Relaxed point defects in STe3Cd4 (I-42m)

Each is one defect in a periodic cell, named by the atoms that it adds and removes. Nearby atoms may have rearranged, and its site needn't be the most stable one. Unless it was free, the lattice is the bulk crystal's, which may come from another functional.

One S vacancy (Cd24S5Te18, charge +2), relaxed in r2SCAN:
47
Lattice="3.1954 -9.5861 -6.3672 3.1954 9.5861 -6.3672 9.5861 -3.1954 6.3672" pbc="T T T"
Te 6.448 -3.248 -9.51
Te 9.693 -0.07 -9.486
Te 6.331 3.27 -9.498
Cd 4.679 -4.65 -7.797
Cd 8.07 -1.665 -7.833
Cd 4.731 1.664 -7.824
Te 6.489 -6.34 -6.423
S 9.56 -3.163 -6.37
S 3.209 -3.141 -6.372
S 3.198 3.132 -6.371
Te 6.435 0.027 -6.332
Te 12.753 0.023 -6.277
Te 6.382 6.326 -6.271
Cd 4.732 -1.695 -4.882
Cd 11.002 -1.727 -4.86
Cd 4.629 4.572 -4.853
Cd 8.141 -4.639 -4.838
Cd 8.146 1.745 -4.846
Cd 5.204 -7.6 -4.364
Cd 13.977 -5.193 -4.424
Te 9.592 -6.402 -3.187
Te 6.37 -3.221 -3.182
Te 9.572 -0.005 -3.182
Te 3.254 0.071 -3.231
Te 12.704 3.111 -3.241
Te 6.398 3.183 -3.186
Te 9.507 6.314 -3.236
Te 12.731 -3.137 -3.14
Cd 10.806 -10.811 -1.998
Cd 1.961 -1.979 -1.985
Cd 11.253 -4.896 -1.485
Cd 7.852 -1.492 -1.544
Cd 11.327 1.378 -1.495
Cd 4.985 1.451 -1.489
Cd 7.774 4.944 -1.492
Cd 7.908 -7.843 -1.445
Cd 4.922 -4.894 -1.442
Te 9.533 3.146 -0.142
S 6.401 -6.385 0.004
Te 9.548 -3.189 -0.022
S 6.414 -0.025 -0.002
Cd 11.339 -7.83 1.439
Cd 4.924 -1.483 1.432
Cd 11.255 -1.53 1.443
Cd 7.89 -4.888 1.45
Cd 7.867 1.502 1.456
Te 9.668 0.075 3.133

One S vacancy (Cd24S5Te18, charge -2), relaxed in r2SCAN:
47
Lattice="3.1954 -9.5861 -6.3672 3.1954 9.5861 -6.3672 9.5861 -3.1954 6.3672" pbc="T T T"
Te 6.219 -2.997 -9.774
Cd 4.671 -4.658 -8.025
Cd 8.059 -1.765 -7.981
Cd 4.692 1.76 -7.949
Te 6.446 -6.263 -6.416
S 3.21 -3.226 -6.363
S 9.626 -3.152 -6.417
Te 6.393 -0.009 -6.407
Cd 4.826 -8.509 -5.389
Cd 14.395 -4.252 -5.395
Cd 8.182 -4.636 -4.889
Cd 4.683 -1.716 -4.886
Cd 11.088 -1.658 -4.856
Cd 8.082 1.718 -4.883
Cd 4.616 4.777 -4.891
Te 3.336 -6.6 -3.375
Te 6.415 -9.573 -3.174
Te 9.595 -6.407 -3.169
Te 6.408 -3.213 -3.183
Te 12.761 -3.217 -3.181
Te 3.2 -0.018 -3.201
Te 9.573 0.041 -3.156
Te 6.354 3.233 -3.236
Cd 4.882 -5.028 -1.584
Cd 7.907 -7.911 -1.451
Cd 11.312 -4.912 -1.467
Cd 7.85 -1.473 -1.469
Cd 4.893 1.509 -1.522
Cd 11.33 1.588 -1.518
Cd 7.915 4.858 -1.51
Cd 11.275 -11.844 -0.968
Cd 1.484 -0.898 -0.97
Te 3.168 -3.237 -0.135
S 6.417 -6.393 0.024
Te 9.577 -3.194 0.029
S 6.326 -0.027 0.024
S 12.767 0.005 -0.02
Te 9.663 -9.541 0.068
Te 9.498 3.084 0.087
Cd 4.825 -1.591 1.493
Cd 7.928 -4.97 1.597
Cd 11.281 -1.434 1.56
Cd 7.874 1.302 1.629
Cd 11.336 -7.845 1.669
Te 6.406 -3.197 3.187
Te 9.755 -6.189 3.4
Te 9.478 -0.241 3.412

One Te vacancy (Cd24S6Te17, charge +2), relaxed in r2SCAN:
47
Lattice="3.1954 -9.5861 -6.3672 3.1954 9.5861 -6.3672 9.5861 -3.1954 6.3672" pbc="T T T"
Te 6.34 -3.206 -9.537
Cd 4.275 2.125 -8.25
Cd 8.511 -2.126 -8.24
Cd 4.682 -4.753 -7.842
Te 6.39 -6.446 -6.373
Te 12.781 -0.052 -6.386
S 9.627 -3.276 -6.339
Cd 4.653 -8.14 -4.898
Cd 8.087 -4.757 -4.894
Cd 14.538 -4.644 -4.897
Cd 11.102 -1.743 -4.897
Cd 4.681 4.743 -4.912
Cd 4.263 -2.128 -4.509
Cd 8.526 2.14 -4.5
Te 6.388 -9.538 -3.158
Te 3.259 -6.381 -3.169
Te 9.579 -6.393 -3.178
Te 6.44 -3.194 -3.209
Te 12.787 -3.248 -3.172
Te 9.595 -0.039 -3.199
Te 3.197 0.051 -3.22
Te 6.338 3.194 -3.203
Te 9.563 6.382 -3.187
Cd 11.304 -11.32 -1.541
Cd 7.925 -7.874 -1.465
Cd 11.25 -4.914 -1.482
Cd 4.922 -4.842 -1.457
Cd 1.48 -1.461 -1.531
Cd 7.828 -1.432 -1.489
Cd 4.932 1.445 -1.48
Cd 11.24 1.553 -1.494
Cd 7.922 4.84 -1.493
Te 9.589 -3.141 -0.058
S 12.717 -6.469 -0.037
S 6.475 -6.306 -0.022
Te 3.2 -3.137 -0.001
S 6.396 0.014 0.027
S 12.733 0.073 0.013
Te 9.588 3.2 0.063
Cd 11.246 -7.946 1.492
Cd 7.956 -4.813 1.499
Cd 4.917 -1.451 1.522
Cd 11.256 -1.466 1.463
Cd 7.873 1.477 1.538
Te 9.594 -6.395 3.171
Te 9.593 -0.012 3.18
S 9.59 -3.194 6.335

One Te vacancy (Cd24S6Te17, charge -2), relaxed in r2SCAN:
47
Lattice="3.1954 -9.5861 -6.3672 3.1954 9.5861 -6.3672 9.5861 -3.1954 6.3672" pbc="T T T"
Te 6.422 -3.109 -9.546
Cd 4.74 -4.643 -7.878
Cd 8.178 -1.586 -7.866
Cd 5.36 2.259 -7.848
Te 6.429 -6.384 -6.373
S 3.204 -3.23 -6.383
S 3.254 3.219 -6.359
S 9.611 -3.151 -6.343
Te 6.382 -0.072 -6.278
S 9.567 3.147 -6.322
Cd 4.063 -7.445 -4.883
Cd 4.681 4.749 -4.869
Cd 8.05 -4.611 -4.841
Cd 14.49 -4.549 -4.843
Cd 4.7 -1.849 -4.803
Cd 11.164 -1.721 -4.805
Cd 8.169 1.605 -4.824
Te 6.095 -9.291 -3.333
Te 9.651 -6.3 -3.177
Te 3.17 -0.042 -3.19
Te 6.413 3.185 -3.202
Te 9.546 -0.122 -3.056
Te 6.146 -3.519 -3.023
Te 13.054 -2.908 -3.035
Cd 11.199 -11.319 -1.559
Cd 7.793 -7.835 -1.586
Cd 4.275 -5.519 -1.475
Cd 11.478 -4.79 -1.531
Cd 7.712 -1.688 -1.484
Cd 1.366 -1.54 -1.533
Cd 4.898 1.47 -1.523
Cd 11.367 1.478 -1.526
Cd 7.876 4.935 -1.509
Te 9.498 -9.562 -0.086
Te 9.604 -3.242 0.026
Te 3.183 -3.138 -0.026
S 6.372 -0.013 0.013
Te 9.635 3.236 -0.009
Cd 11.83 -8.531 1.45
Cd 7.974 -5.084 1.537
Cd 11.348 -1.462 1.468
Cd 4.721 -1.338 1.543
Cd 7.881 1.512 1.484
Te 9.829 -6.666 3.048
Te 6.344 -3.209 3.053
Te 9.598 0.005 3.172
S 9.543 -3.148 6.295

One Te vacancy (Cd24S6Te17, charge -1, atomic moments summing to 0.5 μB), relaxed in r2SCAN:
47
Lattice="3.1954 -9.5861 -6.3672 3.1954 9.5861 -6.3672 9.5861 -3.1954 6.3672" pbc="T T T"
Te 6.423 -3.107 -9.544
Cd 5.283 2.185 -7.983
Cd 4.721 -4.638 -7.903
Cd 8.171 -1.597 -7.854
S 9.519 3.142 -6.383
S 3.305 3.206 -6.417
Te 6.356 -6.373 -6.332
S 3.205 -3.269 -6.343
S 9.602 -3.15 -6.329
Te 6.381 0.007 -6.323
Cd 14.492 -4.557 -4.851
Cd 4.148 -7.517 -4.752
Cd 8.054 -4.621 -4.835
Cd 4.688 -1.796 -4.834
Cd 11.156 -1.722 -4.799
Cd 8.148 1.647 -4.799
Cd 4.664 4.72 -4.846
Te 6.16 -9.347 -3.311
Te 9.645 -6.32 -3.179
Te 3.165 -0.026 -3.19
Te 6.381 3.186 -3.155
Te 6.161 -3.459 -3.059
Te 9.548 -0.102 -3.077
Te 13.02 -2.96 -3.036
Cd 11.257 -11.324 -1.577
Cd 7.837 -7.858 -1.561
Cd 4.347 -5.438 -1.607
Cd 11.441 -4.838 -1.501
Cd 7.73 -1.654 -1.485
Cd 1.385 -1.513 -1.513
Cd 4.86 1.467 -1.482
Cd 11.36 1.479 -1.525
Cd 7.87 4.936 -1.49
Te 3.169 -3.209 -0.05
S 12.778 -12.686 -0.008
Te 9.58 -9.587 -0.043
Te 9.596 -3.24 0.015
S 6.363 -0.015 0.013
Te 9.64 3.235 -0.009
Cd 11.371 -1.464 1.427
Cd 7.923 -5.063 1.489
Cd 4.757 -1.405 1.515
Cd 7.885 1.505 1.476
Cd 11.746 -8.426 1.571
Te 9.79 -6.613 3.058
Te 6.356 -3.219 3.08
Te 9.622 -0.002 3.137

One interstitial S atom (Cd24S7Te18, charge -2), relaxed in r2SCAN:
49
Lattice="3.1954 -9.5861 -6.3672 3.1954 9.5861 -6.3672 9.5861 -3.1954 6.3672" pbc="T T T"
Te 6.371 -3.209 -9.549
Te 9.567 -0.006 -9.496
Cd 8.043 -1.719 -7.857
Cd 4.675 1.777 -7.903
Cd 4.761 -4.653 -7.697
S 9.55 -3.199 -6.416
Te 6.28 -0.033 -6.432
S 3.27 -9.581 -6.317
Te 6.507 -6.354 -6.288
S 3.243 -3.197 -6.259
S 3.368 3.214 -6.334
Cd 11.07 -1.736 -4.958
Cd 8.009 1.725 -5.049
Cd 4.754 -8.071 -4.876
Cd 8.211 -4.668 -4.781
Cd 14.512 -4.565 -4.791
Cd 4.669 -1.673 -4.768
Cd 4.748 4.672 -4.835
Te 9.525 0.021 -3.52
Te 9.689 -6.52 -3.278
Te 3.23 -6.369 -3.223
Te 6.475 -3.132 -3.163
Te 3.078 0.054 -3.24
Te 6.449 3.181 -3.171
Te 12.726 -3.152 -3.138
Te 12.707 3.075 -3.064
Cd 4.924 -4.831 -1.561
Cd 4.828 1.485 -1.568
Cd 7.9 5.009 -1.565
Cd 7.915 -7.841 -1.532
Cd 11.351 -5.068 -1.525
Cd 1.452 -1.499 -1.537
Cd 11.319 -11.335 -1.434
Cd 8 -1.423 -1.445
Cd 11.108 1.372 -1.409
S 6.348 -6.384 -0.094
S 6.18 0.007 -0.06
Te 9.6 -9.568 -0.006
Te 9.575 -3.57 -0.024
Te 3.186 -3.185 -0.019
S 9.561 -0.06 -0.01
Te 9.601 3.501 0.017
Cd 11.144 -1.432 1.402
Cd 8.028 1.356 1.395
Cd 11.253 -7.84 1.538
Cd 7.846 -5.06 1.541
Cd 4.851 -1.446 1.473
Te 6.433 -3.136 3.106
Te 9.664 0.018 3.5

One interstitial S atom (Cd24S7Te18, charge -1, atomic moments summing to 0.7 μB), relaxed in r2SCAN:
49
Lattice="3.1954 -9.5861 -6.3672 3.1954 9.5861 -6.3672 9.5861 -3.1954 6.3672" pbc="T T T"
Te 6.398 -3.18 -9.572
Te 9.559 0.001 -9.517
Cd 8.067 -1.709 -7.853
Cd 4.737 1.754 -7.864
Cd 4.731 -4.667 -7.846
S 3.256 -9.54 -6.368
S 9.567 -3.158 -6.366
Te 6.353 -0.03 -6.365
S 9.534 3.154 -6.406
Te 6.433 -6.344 -6.344
S 3.247 -3.24 -6.318
S 3.384 3.194 -6.314
Cd 4.733 -8.067 -4.879
Cd 11.116 -1.749 -4.883
Cd 8.039 1.709 -4.9
Cd 8.153 -4.658 -4.824
Cd 14.543 -4.537 -4.809
Cd 4.668 -1.712 -4.811
Cd 4.768 4.682 -4.831
Te 9.625 -6.484 -3.277
Te 3.095 0.028 -3.257
Te 9.615 0.02 -3.318
Te 3.233 -6.373 -3.21
Te 6.446 -3.155 -3.155
Te 12.779 -3.17 -3.099
Te 12.74 3.096 -3.088
Te 6.44 3.207 -3.129
Cd 4.8 1.498 -1.577
Cd 11.279 -11.342 -1.494
Cd 7.888 -7.854 -1.527
Cd 11.35 -5.078 -1.543
Cd 4.929 -4.874 -1.524
Cd 1.458 -1.488 -1.535
Cd 7.889 5.045 -1.538
Cd 7.946 -1.499 -1.393
Cd 11.239 1.465 -1.311
S 6.17 0.003 -0.084
Te 9.595 -9.578 -0.008
Te 9.571 -3.571 -0.027
Te 3.187 -3.188 -0.031
S 9.561 -0.036 0.001
Te 9.61 3.516 0.02
Cd 11.198 -1.517 1.348
Cd 7.904 1.464 1.301
Cd 11.278 -7.857 1.529
Cd 7.833 -5.069 1.55
Cd 4.83 -1.445 1.466
Te 6.401 -3.147 3.085
Te 9.571 0.02 3.306

One interstitial Te atom (Cd24S6Te19, charge -2), loosely relaxed in r2SCAN:
49
Lattice="3.1954 -9.5861 -6.3672 3.1954 9.5861 -6.3672 9.5861 -3.1954 6.3672" pbc="T T T"
Te 6.37 -3.325 -9.559
Cd 5.119 1.546 -8.214
Cd 7.99 -1.742 -7.974
Cd 4.602 -4.814 -7.868
S 3.897 3.092 -6.794
Te 6.519 -6.361 -6.41
Te 6.451 -0.071 -6.355
S 3.214 -3.167 -6.349
S 9.391 -3.073 -6.294
S 3.281 9.372 -6.174
Te 12.6 -0.036 -6.134
Cd 4.84 -8.147 -5.019
Cd 4.701 4.603 -5.016
Cd 14.347 -4.895 -4.865
Cd 4.649 -1.674 -4.851
Cd 8.105 1.718 -4.91
Cd 8.098 -4.686 -4.758
Cd 10.897 -1.766 -4.701
Te 3.429 -6.318 -3.439
Te 6.445 3.28 -3.257
Te 6.409 -9.591 -3.173
Te 9.692 -6.416 -3.211
Te 12.79 -3.229 -3.183
Te 3.149 0.024 -3.159
Te 6.426 -3.094 -3.133
Te 9.526 0.067 -3.134
Te 12.256 -9.73 -2.476
Cd 7.595 5.343 -1.655
Cd 11.618 1.231 -1.591
Cd 4.96 1.564 -1.634
Cd 7.968 -7.922 -1.521
Cd 4.924 -4.866 -1.526
Cd 11.311 -4.877 -1.45
Cd 1.514 -1.559 -1.47
Cd 7.935 -1.401 -1.363
Cd 11.054 -11.67 -0.998
Te 9.453 3.762 -0.472
S 6.381 -6.435 -0.079
S 6.421 0.186 -0.055
Te 3.302 -3.144 0.038
Te 9.485 -3.303 0.066
Te 10.683 0.844 0.963
Cd 8.099 1.751 1.229
Cd 4.98 -1.284 1.408
Cd 11.272 -7.843 1.472
Cd 7.717 -4.957 1.535
Cd 10.694 -1.637 2.059
Te 6.357 -3.032 3.082
Te 9.571 -6.362 3.156

One interstitial Te atom (Cd24S6Te19, charge -1, atomic moments summing to 0.6 μB), loosely relaxed in r2SCAN:
49
Lattice="3.1954 -9.5861 -6.3672 3.1954 9.5861 -6.3672 9.5861 -3.1954 6.3672" pbc="T T T"
S 6.409 -0.118 -12.617
Te 6.373 -3.205 -9.486
Te 9.599 -0.008 -9.523
Cd 4.814 1.657 -8.014
Cd 4.656 -4.775 -7.862
Cd 8.003 -1.645 -7.862
S 4.057 3.83 -7.139
Te 6.479 -6.397 -6.392
S 9.51 3.167 -6.448
S 9.436 -3.091 -6.303
Te 6.31 -0.008 -6.337
Te 12.623 0.013 -6.216
Cd 4.791 -8.149 -4.955
Cd 4.654 -1.791 -4.859
Cd 8.027 1.743 -4.935
Cd 4.718 4.73 -4.884
Cd 8.152 -4.743 -4.794
Cd 14.415 -4.746 -4.79
Cd 10.948 -1.716 -4.755
Te 3.328 -6.406 -3.355
Te 9.7 -6.514 -3.27
Te 6.427 -3.203 -3.178
Te 9.468 0.071 -3.204
Te 6.385 3.243 -3.212
Te 12.716 -3.2 -3.137
Te 3.236 -0.109 -3.082
Cd 11.192 1.697 -1.694
Cd 7.643 5.171 -1.568
Cd 7.907 -7.846 -1.542
Cd 11.266 -4.988 -1.503
Cd 4.837 -4.87 -1.536
Cd 7.867 -1.444 -1.474
Cd 4.971 1.506 -1.534
Cd 1.495 -1.59 -1.401
Cd 11.053 -11.519 -1.125
Te 9.429 3.567 -0.182
Te 9.441 -3.338 -0.063
S 12.77 -6.428 0.001
S 6.506 0.124 0.001
Te 3.354 -3.089 0.096
Te 11.22 0.512 0.865
Cd 8.3 1.429 1.385
Cd 11.272 -7.886 1.526
Cd 7.689 -4.921 1.458
Cd 5.024 -1.304 1.489
Cd 10.816 -1.952 1.953
Te 9.578 -6.238 3.064
Te 6.338 -3.128 3.17
Te 9.26 -0.162 3.641

S in place of one Cd atom (Cd23S7Te18, charge +2), relaxed in r2SCAN:
48
Lattice="3.1954 -9.5861 -6.3672 3.1954 9.5861 -6.3672 9.5861 -3.1954 6.3672" pbc="T T T"
Te 6.381 -3.258 -9.527
Cd 4.547 -4.652 -7.906
Cd 4.693 1.608 -7.908
Cd 7.956 -1.693 -7.839
S 9.583 -3.117 -6.432
S 3.263 3.171 -6.442
Te 6.318 6.331 -6.409
Te 6.395 0.05 -6.31
S 9.577 3.196 -6.293
Te 6.386 -6.373 -6.223
Cd 14.468 -4.763 -4.906
Cd 11.072 -1.669 -4.883
Cd 4.667 4.613 -4.855
Cd 8.24 -4.515 -4.771
Cd 4.643 -1.679 -4.841
Cd 8.088 1.748 -4.757
S 4.909 -7.842 -4.713
Te 6.346 -9.38 -3.267
Te 3.397 -6.369 -3.284
Te 12.797 -3.199 -3.256
Te 9.629 -6.366 -3.203
Te 6.393 -3.152 -3.184
Te 3.127 -0.014 -3.166
Te 9.578 -0.015 -3.18
Te 12.824 3.081 -3.226
Te 9.49 6.404 -3.213
Te 6.304 3.176 -3.083
Cd 11.325 -11.427 -1.54
Cd 11.297 -4.828 -1.515
Cd 1.392 -1.517 -1.527
Cd 7.903 -1.483 -1.473
Cd 4.901 1.333 -1.496
Cd 11.296 1.448 -1.51
Cd 7.864 4.892 -1.482
Cd 7.932 -7.732 -1.442
Cd 5.037 -4.833 -1.408
Te 9.571 -9.638 -0.124
S 12.781 -6.338 -0.016
Te 9.59 -3.189 0.033
S 6.399 -0.022 0.032
Te 9.561 3.141 -0.028
S 12.703 6.262 -0.037
Cd 11.242 -7.876 1.3
Cd 4.875 -1.552 1.362
Cd 11.355 -1.459 1.453
Cd 7.907 1.45 1.521
Cd 7.902 -4.899 1.551
Te 9.604 -0.068 3.182

Cd in place of one S atom (Cd25S5Te18, charge +4), relaxed in r2SCAN:
48
Lattice="3.1954 -9.5861 -6.3672 3.1954 9.5861 -6.3672 9.5861 -3.1954 6.3672" pbc="T T T"
Te 6.529 -3.208 -9.472
Te 9.745 -0.03 -9.417
Te 6.349 3.29 -9.433
Cd 4.749 -4.591 -7.785
Cd 8.095 -1.612 -7.781
Cd 4.758 1.678 -7.757
Te 6.476 -6.333 -6.393
S 3.279 -3.073 -6.373
S 9.571 -3.094 -6.301
Te 6.473 0.068 -6.288
S 3.246 3.117 -6.269
Te 12.743 0.077 -6.228
Te 6.413 6.279 -6.239
Cd 8.107 -4.6 -4.858
Cd 11.021 -1.7 -4.783
Cd 4.765 -1.627 -4.841
Cd 8.179 1.771 -4.84
Cd 4.657 4.573 -4.771
Cd 5.22 -7.585 -4.311
Cd 14.059 -5.115 -4.296
Te 12.779 3.005 -3.287
Te 9.449 6.423 -3.267
Te 9.609 -6.295 -3.178
Te 6.383 -3.187 -3.178
Te 3.249 0.078 -3.178
Te 12.767 -3.075 -3.096
Te 9.571 0.038 -3.148
Te 6.456 3.185 -3.149
Cd 10.804 -10.698 -1.965
Cd 2.049 -2.036 -1.985
Cd 10.931 4.522 -1.911
Cd 7.872 -1.496 -1.551
Cd 4.979 -4.858 -1.452
Cd 11.308 -4.856 -1.47
Cd 4.969 1.512 -1.483
Cd 7.977 -7.766 -1.444
Cd 11.357 1.224 -1.421
Cd 7.652 4.993 -1.444
S 6.416 -6.372 0.003
Te 9.606 -3.134 -0.025
S 6.428 0.004 -0.038
Te 9.532 3.141 0.026
Cd 4.705 -1.261 1.241
Cd 11.618 -8.008 1.252
Cd 7.931 -4.848 1.288
Cd 11.263 -1.525 1.523
Cd 7.678 1.38 1.647
Te 9.689 0.138 3.157

Cd in place of one S atom (Cd25S5Te18, charge -2), relaxed in r2SCAN:
48
Lattice="3.1954 -9.5861 -6.3672 3.1954 9.5861 -6.3672 9.5861 -3.1954 6.3672" pbc="T T T"
Cd 6.361 -0.021 -12.377
Te 6.347 -3.308 -9.399
Te 6.477 3.215 -9.405
Te 9.741 -0.043 -9.349
Cd 8.125 -1.773 -7.853
Cd 4.684 1.726 -7.844
Cd 4.703 -4.825 -7.718
Te 6.419 -0.026 -6.374
S 9.54 3.148 -6.443
S 3.206 -3.276 -6.297
S 9.678 -3.16 -6.32
Te 6.541 -6.383 -6.226
Cd 4.744 -1.778 -4.892
Cd 11.238 -1.675 -4.891
Cd 8.09 1.724 -4.868
Cd 4.689 4.859 -4.943
Cd 8.218 -4.632 -4.812
Cd 4.875 -8.11 -4.679
Cd 14.317 -4.752 -4.638
Te 3.298 0.076 -3.352
Te 6.377 3.282 -3.261
Te 9.63 0.015 -3.23
Te 9.589 -6.412 -3.075
Te 6.412 -3.219 -3.124
Te 12.628 -3.209 -2.95
Cd 4.905 1.566 -1.552
Cd 7.896 -1.439 -1.516
Cd 11.27 1.578 -1.511
Cd 7.895 4.939 -1.505
Cd 8.053 -7.998 -1.298
Cd 11.213 -4.946 -1.29
Cd 4.792 -4.745 -1.345
Te 2.867 -2.905 -0.247
Te 9.909 -9.896 -0.149
S 6.306 -0.005 -0.07
S 12.802 0.108 -0.049
Te 9.486 3.167 0.025
Te 9.505 -3.14 0.109
Cd 4.682 -1.453 1.332
Cd 7.749 1.485 1.444
Cd 11.341 -8.096 1.48
Cd 7.759 -4.986 1.461
Cd 11.338 -1.349 1.454
Te 9.572 -6.491 2.995
Te 6.207 -3.204 2.962
Te 9.583 0.096 3.111
Cd 10.59 -4.155 4.308
Cd 8.468 -2.208 4.347

Cd in place of one S atom (Cd25S5Te18, charge -4), relaxed in r2SCAN:
48
Lattice="3.1954 -9.5861 -6.3672 3.1954 9.5861 -6.3672 9.5861 -3.1954 6.3672" pbc="T T T"
Te 9.529 -0.005 -9.571
Te 6.415 -3.377 -9.313
Cd 8.256 -1.789 -7.854
Cd 4.71 1.843 -7.883
Cd 4.71 -4.912 -7.682
Te 6.341 6.186 -6.608
Te 6.477 0.009 -6.45
S 3.216 -3.28 -6.33
S 9.671 -3.245 -6.301
S 9.588 3.161 -6.344
Te 6.243 -6.699 -6.146
Cd 4.254 -9.013 -5.252
Cd 8.062 -4.817 -4.997
Cd 4.78 -1.755 -4.987
Cd 4.678 4.726 -4.87
Cd 11.148 -1.705 -4.846
Cd 8.091 1.707 -4.84
Cd 14.904 -4.253 -4.246
Te 3.288 -6.601 -3.361
Te 3.358 0.077 -3.409
Te 9.57 -6.431 -3.183
Te 6.422 -3.26 -3.23
Te 6.433 3.254 -3.156
Te 9.63 0.051 -3.139
Te 12.618 -3.178 -2.913
Cd 11.216 -11.164 -1.7
Cd 4.899 -5.096 -1.619
Cd 7.827 -7.913 -1.509
Cd 7.831 -1.467 -1.538
Cd 4.854 1.594 -1.51
Cd 11.329 1.683 -1.499
Cd 8.022 4.984 -1.512
Cd 11.185 -5.018 -1.343
Cd 1.83 -0.963 -1.213
Cd 11.945 5.722 -0.591
S 6.3 -0.002 -0.082
Te 9.559 -9.515 0.005
Te 9.482 -3.186 0.039
S 12.748 0.075 -0.018
Te 9.756 3.431 0.119
Cd 4.615 -1.484 1.249
Cd 7.852 1.615 1.246
Cd 11.255 -1.441 1.456
Cd 11.281 -7.898 1.642
Cd 7.825 -4.953 1.585
Te 6.191 -3.083 2.915
Te 9.562 0.16 3.036
Te 9.707 -6.213 3.251

Cd in place of one S atom (Cd25S5Te18, charge -1, atomic moments summing to 0.5 μB), relaxed in r2SCAN:
48
Lattice="3.1954 -9.5861 -6.3672 3.1954 9.5861 -6.3672 9.5861 -3.1954 6.3672" pbc="T T T"
Cd 6.377 0.001 -12.362
Te 6.394 -3.33 -9.39
Te 9.757 -0.08 -9.364
Te 6.42 3.273 -9.391
Cd 8.126 -1.763 -7.828
Cd 4.689 1.72 -7.83
Cd 4.674 -4.814 -7.741
Te 6.417 -0.021 -6.366
S 9.539 3.144 -6.449
S 3.228 3.303 -6.411
S 3.199 -3.254 -6.321
S 9.644 -3.195 -6.306
Te 6.455 -6.427 -6.235
Cd 4.725 4.843 -4.956
Cd 4.73 -1.768 -4.886
Cd 11.198 -1.667 -4.91
Cd 8.093 1.724 -4.862
Cd 8.163 -4.669 -4.813
Cd 4.842 -8.071 -4.517
Cd 14.346 -4.782 -4.518
Te 3.269 0.059 -3.326
Te 9.628 0.017 -3.224
Te 6.379 3.269 -3.243
Te 9.589 -6.413 -3.1
Te 6.41 -3.207 -3.136
Te 12.635 -3.175 -2.98
Cd 4.889 1.554 -1.551
Cd 7.906 -1.449 -1.52
Cd 11.279 1.562 -1.512
Cd 7.887 4.937 -1.503
Cd 4.818 -4.737 -1.352
Cd 8.041 -7.986 -1.326
Cd 11.214 -4.935 -1.327
Te 9.879 -9.895 -0.167
Te 2.892 -2.898 -0.245
S 6.352 0.028 -0.072
Te 9.558 3.225 0.027
Te 9.519 -3.151 0.097
Cd 4.738 -1.452 1.304
Cd 11.323 -8.074 1.429
Cd 11.356 -1.367 1.439
Cd 7.8 1.513 1.444
Cd 7.762 -4.987 1.451
Te 9.558 -6.51 2.979
Te 6.213 -3.212 2.965
Te 9.596 0.081 3.088
Cd 10.559 -4.205 4.296
Cd 8.465 -2.196 4.333

Cd in place of one S atom (Cd25S5Te18, charge -3, atomic moments summing to 0.5 μB), relaxed in r2SCAN:
48
Lattice="3.1954 -9.5861 -6.3672 3.1954 9.5861 -6.3672 9.5861 -3.1954 6.3672" pbc="T T T"
Te 9.574 -0.023 -9.538
Te 6.419 -3.38 -9.308
Cd 4.711 1.837 -7.88
Cd 8.25 -1.795 -7.845
Cd 4.71 -4.908 -7.676
Te 6.465 -0.006 -6.446
S 9.573 3.169 -6.364
S 3.191 -3.291 -6.322
S 9.676 -3.245 -6.291
Te 6.288 -6.659 -6.142
Cd 4.313 -9.066 -5.187
Cd 8.071 -4.788 -4.961
Cd 4.77 -1.771 -4.986
Cd 8.088 1.701 -4.852
Cd 4.688 4.751 -4.884
Cd 11.139 -1.704 -4.829
Cd 14.898 -4.272 -4.232
Te 3.296 -6.625 -3.367
Te 3.373 0.098 -3.426
Te 9.571 -6.436 -3.179
Te 6.405 -3.258 -3.216
Te 6.438 3.269 -3.181
Te 9.623 0.051 -3.141
Te 12.629 -3.175 -2.918
Cd 11.147 -11.19 -1.81
Cd 4.861 -5.077 -1.614
Cd 7.853 -7.914 -1.478
Cd 7.831 -1.471 -1.54
Cd 4.864 1.615 -1.529
Cd 11.315 1.678 -1.501
Cd 8.014 4.958 -1.497
Cd 11.199 -5.013 -1.361
Cd 1.8 -0.856 -1.263
Cd 11.897 5.755 -0.566
Te 3.111 -3.32 -0.268
S 6.311 0.016 -0.087
Te 9.59 -9.558 0.009
Te 9.49 -3.191 0.03
S 12.765 0.089 -0.024
Te 9.729 3.397 0.137
Cd 4.636 -1.47 1.247
Cd 7.854 1.585 1.292
Cd 11.267 -1.44 1.429
Cd 7.842 -4.969 1.568
Cd 11.281 -7.917 1.664
Te 6.165 -3.131 2.89
Te 9.578 0.13 3.05
Te 9.705 -6.21 3.262

Cd in place of one Te atom (Cd25S6Te17, charge +2), relaxed in r2SCAN:
48
Lattice="3.1954 -9.5861 -6.3672 3.1954 9.5861 -6.3672 9.5861 -3.1954 6.3672" pbc="T T T"
Te 6.331 -3.228 -9.55
Te 9.553 0.032 -9.497
Te 6.441 3.166 -9.5
Cd 8.397 -2.043 -8.112
Cd 4.381 1.978 -8.104
Cd 4.648 -4.776 -7.838
Cd 5.641 -0.758 -7.244
Te 6.385 -6.445 -6.367
Te 12.789 -0.045 -6.378
S 9.6 -3.277 -6.325
Cd 4.653 -8.138 -4.891
Cd 8.065 -4.748 -4.859
Cd 14.517 -4.661 -4.937
Cd 11.056 -1.696 -4.92
Cd 4.719 4.709 -4.933
Cd 4.47 -1.908 -4.758
Cd 8.519 2.151 -4.512
Te 9.559 -6.418 -3.183
Te 12.75 -3.254 -3.201
Te 6.406 -3.167 -3.228
Te 3.217 0.034 -3.238
Te 9.58 -0.022 -3.189
Te 6.339 3.193 -3.186
Te 9.567 6.379 -3.185
Cd 1.5 -1.465 -1.552
Cd 11.301 -11.328 -1.531
Cd 7.905 -7.881 -1.453
Cd 11.233 -4.958 -1.484
Cd 4.909 -4.824 -1.478
Cd 7.814 -1.444 -1.493
Cd 4.915 1.436 -1.479
Cd 11.269 1.529 -1.498
Cd 7.903 4.864 -1.494
Te 9.604 -3.138 -0.071
S 12.704 -6.489 -0.018
S 6.469 -6.285 -0.029
Te 3.199 -3.132 0.004
S 6.377 0 0.031
S 12.744 0.046 0.023
Te 9.576 3.183 0.035
Cd 11.252 -7.96 1.549
Cd 7.967 -4.802 1.487
Cd 4.903 -1.455 1.549
Cd 11.263 -1.477 1.488
Cd 7.862 1.47 1.524
Te 9.587 -6.389 3.175
Te 9.573 -0.025 3.172
S 9.6 -3.203 6.331
